Relaxed structures from a DFT study of these cases:
- an O vacancy near the interface of amorphous HfO2 on amorphous InGa3Zn2O8
- an O vacancy with added 2 H near the interface of amorphous HfO2 on amorphous InGa3Zn2O8

They can include metastable forms and reference structures, such as a clean host or a free molecule. Learned potentials proposed many of the starting structures, and made any amorphous part.

A periodic cell (Ga30H2Hf40In10O159Zn20, charge +2), relaxed in r2SCAN:
261
Lattice="11 0 0 0 11 0 0 0 25.96" pbc="T T T"
H 8.039 3.488 0.147
O 1.032 1.399 0.404
O 5.754 8.723 0.536
Ga 1.703 9.385 0.526
O 4.422 5.666 0.611
O 3.995 10.867 0.641
O 9.763 5.995 0.748
O 0.149 8.309 0.651
Zn 4.821 1.68 0.902
O 3.149 8.284 0.942
Zn 8.029 1.01 0.958
O 7.987 10.01 1.161
In 10.127 2.554 1.276
O 1.583 5.862 1.493
Zn 7.389 8.035 1.55
O 7.15 6.001 1.696
Ga 4.529 9.489 1.926
Ga 0.039 6.864 2.029
In 9.932 9.82 1.989
O 1.069 10.383 1.964
O 6.476 1.735 2.067
Ga 1.621 1.245 2.182
O 3.409 1.815 2.338
Zn 5.436 5.568 2.303
O 8.649 3.635 2.359
H 6.193 0.843 2.473
O 9.577 0.875 2.476
O 0.775 2.943 2.537
O 9.185 7.848 2.504
Ga 8.768 5.463 2.555
In 2.927 6.867 2.795
O 4.952 7.675 2.945
O 5.687 10.635 3.055
O 1.145 7.877 3.204
O 10.516 5.604 3.362
O 3.296 9.781 3.424
Zn 7.466 2.677 3.527
Zn 3.149 3.256 3.538
O 4.111 4.965 3.514
Ga 1.415 9.643 3.818
Zn 4.028 0.511 3.855
Ga 0.365 4.094 3.925
O 1.283 0.689 4.122
O 10.269 9.727 4.178
O 8.121 6.009 4.297
In 10.14 0.873 4.541
Ga 6.82 10.519 4.471
In 9.09 7.895 4.574
Ga 5.421 7.841 4.705
O 7.088 8.741 4.727
O 1.97 4.216 4.82
O 8.015 0.922 4.885
O 10.285 3.013 5.008
O 6.513 3.496 4.952
O 3.093 6.903 4.989
O 3.689 1.905 5.138
Ga 3.511 5.179 5.381
Ga 7.118 5.111 5.498
O 5.672 6.286 5.665
O 1.625 9.418 5.7
O 5.869 0.165 5.933
In 1.923 1.178 6.093
Zn 5.051 2.826 6.143
Ga 2.696 8.098 6.276
O 4.569 8.619 6.355
O 9.769 7.853 6.503
O 10.829 0.379 6.594
Ga 7.454 1.063 6.729
Zn 10.941 9.37 6.682
Ga 10.477 3.386 6.795
O 4.116 4.428 6.939
Ga 4.789 10.308 7.13
O 7.857 5.177 7.215
O 1.097 2.659 7.321
O 3.109 0.016 7.44
O 10.496 5.112 7.37
Zn 5.678 7.128 7.398
O 6.316 2.286 7.524
O 9.086 2.313 7.53
Ga 9.102 6.561 7.634
O 8.338 10.723 7.738
O 2.018 7.419 7.818
Ga 9.912 0.653 8.222
O 7.4 7.614 8.209
Zn 0.9 5.874 8.353
In 7.7 3.588 8.635
O 5.827 10.393 8.613
O 0.408 9.825 8.665
Ga 7.473 9.393 8.843
Ga 4.221 4.622 8.864
O 4.567 6.603 8.898
Ga 2.217 10.31 8.921
Zn 1.77 2.643 9.044
Zn 5.472 1.505 9.162
O 3.788 2.822 9.19
O 10.199 6.902 9.223
Ga 2.877 7.357 9.516
O 3.502 9.149 9.56
O 6.046 4.581 9.66
O 2.381 5.44 9.65
O 1.971 0.754 9.985
O 9.906 1.023 10.042
O 7.187 2.032 10.036
Ga 10.732 8.693 10.007
O 8.956 9.328 10.111
In 6.337 6.633 10.207
O 8.869 4.167 10.412
O 6.443 8.819 10.483
O 1.349 7.855 10.623
Ga 9.559 5.875 10.684
Ga 4.886 9.873 10.671
O 4.888 0.691 10.8
O 1.12 3.122 10.768
Ga 8.3 0.946 11.009
Zn 0.489 0.467 11.137
In 3.345 1.967 11.215
O 8.156 6.862 11.202
Ga 1.848 4.758 11.449
Zn 7.166 3.504 11.463
O 3.566 3.999 11.707
O 10.974 5.32 11.696
Ga 7.971 8.817 11.68
O 5.043 6.691 11.851
O 0.08 9.628 11.87
In 10.227 3.172 12.004
O 7.739 10.689 12.219
O 4.495 9.353 12.373
O 8.296 2.146 12.484
Ga 4.736 5.069 12.53
Ga 1.137 8.072 12.5
O 10.934 1.323 12.802
O 2.124 6.345 12.832
O 2.783 0.941 12.927
O 6.295 4.202 12.962
Zn 5.69 8.06 13.158
O 1.3 3.749 13.302
O 10.591 7.412 13.395
O 7.582 8.263 13.371
Zn 10.356 10.455 13.459
Zn 3.469 10.242 13.61
O 9.716 4.216 13.846
Hf 0.264 5.532 13.863
Hf 7.421 0.861 14.066
Hf 1.515 1.952 14.074
O 2.099 8.652 14.067
O 4.346 5.258 14.391
Zn 8.929 7.453 14.474
O 5.716 2.084 14.68
Hf 3.194 6.935 14.679
O 8.937 10.741 14.744
O 4.926 7.972 14.947
Hf 5.842 4.071 15.004
O 0.574 10.924 15.05
O 6.119 10.668 15.218
O 8.425 2.198 15.353
O 1.697 5.661 15.353
O 2.974 2.415 15.485
O 3.345 10.583 15.515
O 7.414 5.112 15.631
O 10.127 5.978 15.635
O 0.298 2.362 15.69
Hf 9.221 4.101 15.854
Hf 9.94 0.941 16.095
Hf 4.6 1.038 16.073
O 7.979 7.955 16.083
Hf 1.602 9.53 16.101
Hf 6.184 8.918 16.342
O 2.705 7.691 16.574
O 0.025 8.19 16.634
O 5.472 4.037 17.021
Hf 0.745 6.29 17.03
Hf 1.829 3.048 17.117
O 10.997 4.173 17.127
O 5.517 7.236 17.516
O 10.166 10.478 17.479
O 5.964 1.271 17.568
Hf 9.166 8.625 17.599
Hf 6.845 5.658 17.747
O 8.493 4.385 17.811
O 7.529 9.812 17.783
O 3.526 1.946 17.864
O 9.538 1.925 17.893
O 4.977 9.755 17.876
O 2.187 10.105 17.882
O 2.245 4.876 17.975
Hf 3.734 8.115 18.374
O 1.073 1.786 18.497
O 8.253 6.995 18.601
Hf 5.311 2.888 18.766
Hf 10.086 3.741 18.943
O 10.813 5.848 18.862
O 1.698 7.556 18.938
Hf 6.418 10.968 19.135
Hf 10.082 0.481 19.245
Hf 2.698 0.557 19.255
O 6.151 4.807 19.434
O 10.184 8.584 19.451
O 3.871 6.474 19.614
O 6.962 2.192 19.765
Hf 1.824 5.65 19.854
O 4.66 0.968 19.959
O 3.284 9.444 20.058
O 8.342 10.865 20.071
Hf 9.484 6.742 20.201
O 0.808 10.846 20.152
O 0.801 3.923 20.257
O 4.189 3.472 20.39
Hf 1.062 8.839 20.401
O 9.866 2.163 20.467
O 9.03 4.733 20.506
O 6.154 9.708 20.803
O 2.386 1.625 21.104
Hf 4.757 5.324 21.113
Hf 7.653 3.377 21.23
O 0.384 6.872 21.217
Hf 0.59 2.337 21.519
O 8.25 7.701 21.484
O 2.692 5.634 21.695
Hf 4.405 9.097 21.816
Hf 8.071 9.786 21.81
O 10.161 9.736 21.93
Hf 4.203 2.023 21.964
O 6.698 5.013 21.968
O 5.234 7.192 21.953
O 2.272 8.528 22.105
O 6.247 2.201 22.42
O 4.342 10.97 22.506
O 8.691 2.961 22.942
O 4.338 4.013 22.878
Hf 7.049 6.811 22.908
O 0.557 3.614 23.039
Hf 1.612 6.813 22.959
O 0.45 1.073 23.243
O 6.936 8.824 23.344
O 8.077 0.157 23.395
O 8.858 6.066 23.747
Hf 10.986 10.124 23.68
O 0.31 8.143 23.802
O 3.221 1.682 23.942
Hf 9.848 4.288 24
O 4.235 8.856 24.016
Hf 7.161 1.875 24.15
O 0.357 5.811 24.496
O 5.841 6.088 24.512
O 2.92 6.398 24.54
Hf 3.907 10.816 24.548
Hf 1.377 2.276 24.672
O 5.988 0.259 24.843
Hf 4.46 4.37 24.816
O 1.85 10.194 24.83
O 9.545 9.602 24.91
Hf 7.465 9.782 25.08
O 7.989 3.889 25.218
Hf 9.936 7.396 25.159
O 5.533 2.82 25.378
O 2.569 3.84 25.366
O 10.749 3.405 25.478
Hf 4.493 7.461 25.484
O 7.948 7.714 25.516
Ga 1.716 5.42 25.732
Zn 7.435 5.743 25.755

A periodic cell (Ga30H2Hf40In10O159Zn20, charge +4), relaxed in r2SCAN:
261
Lattice="11 0 0 0 11 0 0 0 25.96" pbc="T T T"
O 5.958 8.642 0.353
O 0.93 1.331 0.475
Ga 1.704 9.316 0.459
O 4.093 10.836 0.639
Zn 7.34 3.144 0.724
O 4.433 5.686 0.743
O 0.24 8.116 0.704
O 7.563 0.037 0.9
O 9.713 6.06 0.912
O 3.212 8.319 0.956
In 10.235 2.51 1.232
H 8.329 0.443 1.44
O 1.66 5.644 1.418
Zn 4.901 1.34 1.521
O 7.079 5.638 1.548
H 6.843 10.873 1.607
In 9.954 9.715 1.774
Zn 6.798 7.658 1.892
Ga 0.261 6.665 2.043
Ga 4.431 9.53 2.023
O 1.117 10.248 1.956
O 6.032 2.754 2.075
Zn 5.399 4.646 2.126
O 9.549 0.764 2.278
Ga 1.558 1.119 2.261
O 8.649 3.494 2.297
O 8.545 8.261 2.336
O 3.29 1.688 2.543
Ga 8.752 5.379 2.494
In 3.161 6.624 2.581
O 0.766 2.879 2.661
O 5.826 10.759 2.713
O 5.066 7.812 2.87
O 1.373 7.684 3.144
O 10.45 5.579 3.357
O 4.08 4.861 3.526
O 3.345 9.807 3.545
Zn 7.398 2.636 3.605
Zn 2.922 3.236 3.619
Ga 1.412 9.468 3.776
Ga 0.276 4.077 4.004
O 10.275 9.582 3.973
O 1.187 0.568 4.124
O 8 6.05 4.111
Zn 3.88 0.537 4.174
In 10.068 0.741 4.423
In 8.85 8 4.437
Ga 6.628 10.577 4.363
Ga 5.229 7.842 4.742
O 7.918 0.9 4.839
O 6.891 8.839 4.799
O 1.846 4.408 4.867
O 3.316 6.978 4.894
O 10.192 2.937 5.004
O 6.488 3.516 4.995
O 3.423 2.081 5.265
Ga 3.483 5.2 5.371
O 5.392 0.245 5.548
Ga 7.103 5.154 5.45
O 1.527 9.277 5.645
O 5.717 6.331 5.675
In 1.741 1.127 6.13
Zn 4.969 2.84 6.164
Ga 2.671 8.042 6.254
O 9.624 7.831 6.356
O 4.498 8.613 6.424
O 10.711 0.28 6.484
Zn 10.867 9.261 6.644
Ga 7.608 1.157 6.74
Ga 10.38 3.374 6.797
O 4.09 4.488 6.936
Ga 4.707 10.359 7.013
O 7.875 5.147 7.147
O 10.476 5.108 7.317
O 6.282 2.207 7.449
O 0.899 2.529 7.412
Zn 5.636 7.148 7.412
O 2.996 10.972 7.388
O 9.019 2.273 7.52
Ga 9.067 6.567 7.581
O 8.349 10.695 7.672
O 1.967 7.377 7.78
Ga 9.96 0.544 8.222
O 7.373 7.595 8.208
Zn 0.855 5.835 8.357
O 5.85 10.451 8.392
In 7.632 3.606 8.619
O 0.338 9.858 8.62
Ga 7.423 9.402 8.778
Ga 4.182 4.637 8.871
O 4.524 6.614 8.911
Ga 2.18 10.309 8.921
Zn 5.471 1.433 9.107
Zn 1.754 2.659 9.051
O 3.764 2.82 9.15
O 10.165 6.914 9.171
Ga 2.828 7.352 9.487
O 3.465 9.144 9.544
O 6.014 4.603 9.623
O 2.338 5.436 9.642
O 1.946 0.752 9.981
O 9.89 1.027 10.014
O 7.142 2.047 10.015
Ga 10.681 8.71 9.995
O 8.91 9.36 10.068
In 6.32 6.655 10.188
O 8.831 4.195 10.374
O 6.389 8.877 10.419
O 1.302 7.873 10.59
O 4.845 0.641 10.729
Ga 9.531 5.897 10.659
Ga 4.8 9.832 10.721
O 1.107 3.127 10.78
Ga 8.281 0.968 10.976
Zn 0.466 0.502 11.141
In 3.353 1.971 11.185
O 8.14 6.91 11.177
Zn 7.169 3.523 11.46
Ga 1.835 4.764 11.461
Ga 7.923 8.864 11.644
O 3.574 4.015 11.667
O 10.94 5.334 11.689
O 5.064 6.694 11.855
O 0.057 9.642 11.851
In 10.218 3.196 12.007
O 7.7 10.726 12.194
O 4.434 9.31 12.407
O 8.311 2.166 12.453
Ga 4.737 5.07 12.524
Ga 1.123 8.086 12.485
O 10.948 1.348 12.816
O 2.11 6.369 12.815
O 2.814 0.974 12.925
O 6.301 4.209 12.968
Zn 5.687 8.047 13.175
O 1.321 3.787 13.296
O 7.567 8.313 13.348
O 10.584 7.432 13.404
Zn 10.377 10.467 13.457
Zn 3.432 10.258 13.622
O 9.732 4.224 13.862
Hf 0.262 5.556 13.871
Hf 7.435 0.874 14.058
Hf 1.539 1.991 14.063
O 2.078 8.655 14.08
O 4.35 5.269 14.383
Zn 8.929 7.524 14.445
O 5.741 2.104 14.692
Hf 3.198 6.951 14.676
O 8.946 10.747 14.73
Hf 5.853 4.09 15.006
O 4.94 7.971 14.969
O 0.584 10.92 15.048
O 6.13 10.675 15.206
O 8.456 2.205 15.345
O 1.72 5.669 15.353
O 3.006 2.431 15.484
O 3.342 10.585 15.525
O 0.34 2.362 15.701
O 7.434 5.112 15.661
O 10.164 5.974 15.659
Hf 9.246 4.107 15.869
Hf 9.963 0.945 16.079
Hf 4.616 1.032 16.06
O 8.015 7.958 16.088
Hf 1.603 9.536 16.114
Hf 6.209 8.924 16.333
O 2.721 7.692 16.593
O 0.049 8.181 16.673
O 5.494 4.085 17.05
Hf 0.782 6.284 17.037
Hf 1.868 3.052 17.121
O 0.042 4.178 17.144
O 5.56 7.248 17.541
O 10.207 10.482 17.471
O 5.981 1.281 17.551
Hf 9.198 8.632 17.608
O 8.545 4.407 17.84
Hf 6.883 5.663 17.759
O 7.569 9.838 17.768
O 3.55 1.937 17.867
O 9.578 1.936 17.884
O 4.999 9.771 17.855
O 2.21 10.104 17.903
O 2.28 4.872 18.015
Hf 3.768 8.132 18.377
O 1.105 1.813 18.534
O 8.278 7.022 18.641
Hf 5.34 2.893 18.743
O 10.873 5.848 18.902
Hf 10.147 3.736 18.953
O 1.742 7.568 18.996
Hf 6.466 10.98 19.105
Hf 10.127 0.496 19.233
Hf 2.724 0.554 19.252
O 6.246 4.787 19.497
O 10.195 8.608 19.5
O 3.929 6.483 19.645
O 7.005 2.207 19.712
Hf 1.873 5.661 19.887
O 4.698 0.97 19.965
O 3.329 9.45 20.076
O 8.386 10.874 20.086
Hf 9.539 6.737 20.2
O 0.832 10.86 20.179
O 4.228 3.481 20.379
O 0.84 3.942 20.352
Hf 1.102 8.86 20.448
O 9.936 2.159 20.461
O 9.082 4.743 20.505
O 6.203 9.649 20.71
O 2.428 1.602 21.14
Hf 7.641 3.463 21.15
Hf 4.802 5.335 21.121
O 0.405 6.9 21.273
Hf 0.641 2.325 21.538
O 8.385 7.639 21.657
O 2.726 5.683 21.753
Hf 4.477 9.082 21.799
Hf 8.12 9.716 21.75
Hf 4.278 1.982 21.901
O 6.729 5.057 22.03
O 5.286 7.178 22.014
O 10.191 9.719 22.006
O 2.31 8.536 22.137
O 6.345 2.111 22.32
O 4.385 10.935 22.492
O 8.732 2.956 22.845
O 4.376 3.955 22.845
Hf 1.618 6.866 22.986
Hf 7.061 6.858 23
O 0.662 3.485 23.178
O 6.793 8.988 23.208
O 0.427 1.04 23.325
O 8.451 10.983 23.532
Hf 10.714 10.23 23.823
O 0.228 8.243 23.922
O 3.334 1.645 23.958
Hf 7.344 1.764 23.976
O 4.194 8.822 24.048
Hf 9.906 4.013 24.142
O 8.663 5.579 24.12
O 0.278 5.805 24.416
O 5.78 6.107 24.544
Hf 3.988 10.794 24.53
O 2.898 6.282 24.576
O 6.057 0.274 24.68
Hf 1.524 2.138 24.724
Hf 4.554 4.362 24.726
O 7.999 7.689 24.933
O 1.817 10.28 24.86
O 6.125 3.17 25.096
Hf 7.392 9.68 25.071
Hf 9.986 7.282 25.202
O 8.783 2.638 25.422
O 2.778 3.689 25.399
Hf 4.425 7.418 25.483
O 9.514 9.678 25.506
O 0.19 3.646 25.691
Ga 1.596 5.093 25.663
Zn 7.44 5.844 25.672

A periodic cell (Ga30H2Hf40In10O159Zn20, charge +4), relaxed in r2SCAN:
261
Lattice="11 0 0 0 11 0 0 0 25.96" pbc="T T T"
O 8.27 1.435 0.072
H 8.263 3.79 0.247
Ga 0.813 4.818 0.173
Zn 6.381 5.072 0.157
O 5.948 8.721 0.389
O 0.661 1.29 0.502
Ga 1.679 9.287 0.505
O 4.194 0.026 0.571
O 4.395 5.744 0.643
O 9.987 5.73 0.847
O 0.203 8.083 0.811
O 3.294 8.415 0.839
Zn 4.651 1.909 0.889
In 9.957 2.345 1.354
O 1.723 5.491 1.636
Zn 6.856 7.616 1.841
Ga 4.749 9.696 1.835
Zn 7.346 1.102 1.913
O 7 5.574 1.871
In 9.872 9.65 1.858
O 1.142 10.277 1.995
O 3.123 2.058 2.128
Ga 1.501 1.191 2.208
Ga 0.519 6.821 2.232
O 8.705 7.873 2.283
O 5.859 2.207 2.438
O 9.286 0.672 2.506
O 0.59 2.992 2.545
O 8.697 3.553 2.521
Ga 8.823 5.484 2.475
In 3.498 6.62 2.455
O 6.441 10.476 2.516
Zn 2.592 3.792 2.775
O 5.16 7.913 2.889
Zn 5.981 4.116 2.969
O 1.817 7.83 3.054
O 3.688 10.274 3.32
O 4.201 4.792 3.433
O 10.534 5.809 3.42
Zn 4.299 1.182 3.59
Ga 1.907 9.632 3.674
Ga 0.159 4.146 3.975
O 10.212 9.473 3.967
O 1.237 0.666 4.072
Zn 8.248 2.74 4.293
O 8.203 5.954 4.265
Ga 6.817 10.498 4.302
In 8.961 7.879 4.513
In 10.158 0.479 4.599
O 1.846 4.302 4.62
Ga 5.38 7.787 4.736
O 7.031 8.776 4.848
O 6.623 3.62 4.856
O 3.434 6.802 4.891
O 8.077 0.792 5.027
O 10.098 3.042 5.041
O 3.707 2.137 5.124
Ga 3.458 4.969 5.238
O 1.714 9.261 5.499
O 5.679 0.219 5.578
Ga 7.241 5.19 5.594
O 5.867 6.346 5.738
In 2.002 1.319 5.975
Zn 5.146 2.861 6.134
Ga 2.734 7.911 6.152
O 4.54 8.594 6.335
O 9.779 7.883 6.433
O 10.968 0.326 6.564
Zn 0.11 9.26 6.688
Ga 7.201 0.643 6.843
Ga 10.523 3.44 6.848
O 4.149 4.451 6.858
Ga 4.692 10.335 6.89
O 1.196 2.763 7.225
O 8.047 5.102 7.236
O 10.645 5.214 7.201
O 3.07 0.046 7.33
O 6.433 2.227 7.428
Zn 5.7 7.22 7.42
Ga 9.212 6.576 7.605
O 9.316 2.372 7.718
O 2.019 7.422 7.741
O 8.52 10.624 7.708
O 6.066 10.514 8.102
Ga 9.999 0.654 8.204
O 7.472 7.566 8.2
Zn 0.959 5.844 8.363
O 0.461 9.79 8.636
In 7.772 3.518 8.652
Ga 4.248 4.639 8.79
Ga 7.575 9.344 8.789
O 4.579 6.621 8.871
Ga 2.26 10.338 8.86
Zn 1.782 2.655 8.993
Zn 5.462 1.575 9.089
O 3.812 2.835 9.129
O 10.255 6.866 9.225
O 6.073 4.577 9.53
Ga 2.9 7.378 9.453
O 3.569 9.172 9.458
O 2.418 5.445 9.622
O 1.961 0.771 9.925
Ga 10.784 8.684 10.013
O 9.918 0.948 10.059
O 7.161 2.015 10.052
O 8.995 9.284 10.121
In 6.368 6.603 10.152
O 6.431 8.89 10.338
O 8.876 4.151 10.46
O 4.821 0.612 10.597
O 1.422 7.861 10.605
O 1.149 3.128 10.731
Ga 9.567 5.868 10.696
Ga 4.843 9.816 10.729
Ga 8.303 0.916 10.997
Zn 0.517 0.446 11.128
In 3.358 1.958 11.164
O 8.151 6.865 11.173
Ga 1.873 4.761 11.436
Zn 7.227 3.48 11.52
Ga 7.944 8.818 11.646
O 3.591 3.989 11.675
O 10.992 5.312 11.701
O 5.108 6.673 11.821
O 0.133 9.6 11.861
In 10.271 3.141 12.01
O 7.66 10.677 12.189
O 4.496 9.308 12.411
O 8.345 2.098 12.484
Ga 4.76 5.058 12.51
Ga 1.17 8.039 12.501
O 0.01 1.302 12.809
O 2.137 6.328 12.841
O 2.87 0.947 12.914
O 6.291 4.16 12.984
Zn 5.705 7.998 13.19
O 1.326 3.734 13.293
O 7.588 8.259 13.341
O 10.609 7.397 13.405
Zn 10.406 10.427 13.45
Zn 3.463 10.218 13.641
O 9.736 4.176 13.86
Hf 0.263 5.509 13.872
Hf 7.428 0.825 14.065
Hf 1.592 1.954 14.072
O 2.111 8.618 14.095
O 4.332 5.244 14.364
Zn 8.941 7.491 14.467
O 5.739 2.054 14.704
Hf 3.184 6.903 14.715
O 8.953 10.715 14.707
Hf 5.787 4.038 15.027
O 4.923 7.935 14.968
O 0.569 10.845 15.048
O 6.119 10.636 15.241
O 8.46 2.168 15.345
O 1.685 5.623 15.375
O 3.042 2.443 15.497
O 3.319 10.575 15.535
O 10.108 5.956 15.643
O 0.402 2.269 15.72
O 7.362 5.078 15.663
Hf 9.169 4.101 15.855
Hf 9.963 0.906 16.068
Hf 4.604 1.006 16.086
O 7.965 7.939 16.082
Hf 1.586 9.48 16.123
Hf 6.162 8.884 16.372
O 2.688 7.648 16.623
O 0.014 8.141 16.679
Hf 0.717 6.233 17.049
Hf 1.833 3.015 17.138
O 5.428 4.034 17.064
O 10.962 4.123 17.122
O 10.151 10.437 17.463
O 5.958 1.272 17.59
O 5.491 7.221 17.571
Hf 9.15 8.578 17.616
O 8.46 4.346 17.842
Hf 6.8 5.627 17.792
O 7.513 9.776 17.806
O 3.502 1.892 17.884
O 9.536 1.891 17.876
O 4.948 9.755 17.901
O 2.195 10.047 17.91
O 2.197 4.84 18.027
Hf 3.682 8.114 18.432
O 1.057 1.78 18.558
O 8.223 6.948 18.622
Hf 5.272 2.869 18.789
Hf 10.054 3.69 18.946
O 10.784 5.79 18.9
O 1.653 7.545 19.043
Hf 6.398 10.945 19.118
Hf 10.067 0.457 19.214
Hf 2.674 0.501 19.269
O 6.153 4.768 19.516
O 10.103 8.534 19.5
O 3.841 6.445 19.663
O 6.909 2.162 19.82
Hf 1.786 5.64 19.908
O 4.631 0.955 19.99
O 3.267 9.419 20.14
O 8.341 10.827 20.073
Hf 9.452 6.66 20.223
O 0.766 10.828 20.16
O 0.757 3.897 20.345
O 4.142 3.467 20.404
O 9.832 2.11 20.478
Hf 0.972 8.833 20.53
O 8.993 4.653 20.557
O 6.134 9.655 20.747
O 2.356 1.543 21.149
Hf 4.725 5.34 21.166
Hf 7.565 3.366 21.261
O 0.301 6.832 21.305
Hf 0.567 2.27 21.49
O 8.198 7.59 21.538
Hf 8.073 9.599 21.669
O 2.613 5.665 21.767
Hf 4.441 9.078 21.849
Hf 4.176 1.997 21.92
O 10.268 9.53 21.907
O 5.209 7.154 22.033
O 6.653 4.981 22.087
O 2.184 8.515 22.218
O 6.172 2.187 22.521
O 4.319 10.98 22.545
O 4.185 3.967 22.876
O 8.542 2.844 23.046
Hf 1.515 6.822 23.033
O 0.49 3.411 23.142
Hf 7.069 6.769 23.093
O 6.682 8.894 23.184
O 0.31 0.928 23.254
O 8.543 10.602 23.434
O 8.973 5.929 23.601
Hf 10.557 10.143 23.743
Hf 9.749 4.165 23.935
O 3.127 1.704 24.024
O 4.158 8.916 24.023
O 0.095 8.2 24.084
Hf 6.913 2.153 24.355
O 3.006 6.372 24.396
O 5.735 6.035 24.532
Hf 3.809 10.836 24.543
O 0.32 5.726 24.552
Hf 1.248 2.041 24.703
Hf 3.923 4.514 24.715
O 6.11 0.342 24.751
Hf 7.335 9.645 24.916
O 1.778 10.322 24.933
O 7.974 7.677 24.975
O 7.946 3.963 25.311
Hf 9.876 7.13 25.265
O 5.407 3.141 25.439
Hf 4.452 7.48 25.37
O 2.236 3.749 25.468
O 10.616 3.387 25.597
O 9.309 9.947 25.742
H 8.745 0.572 25.881
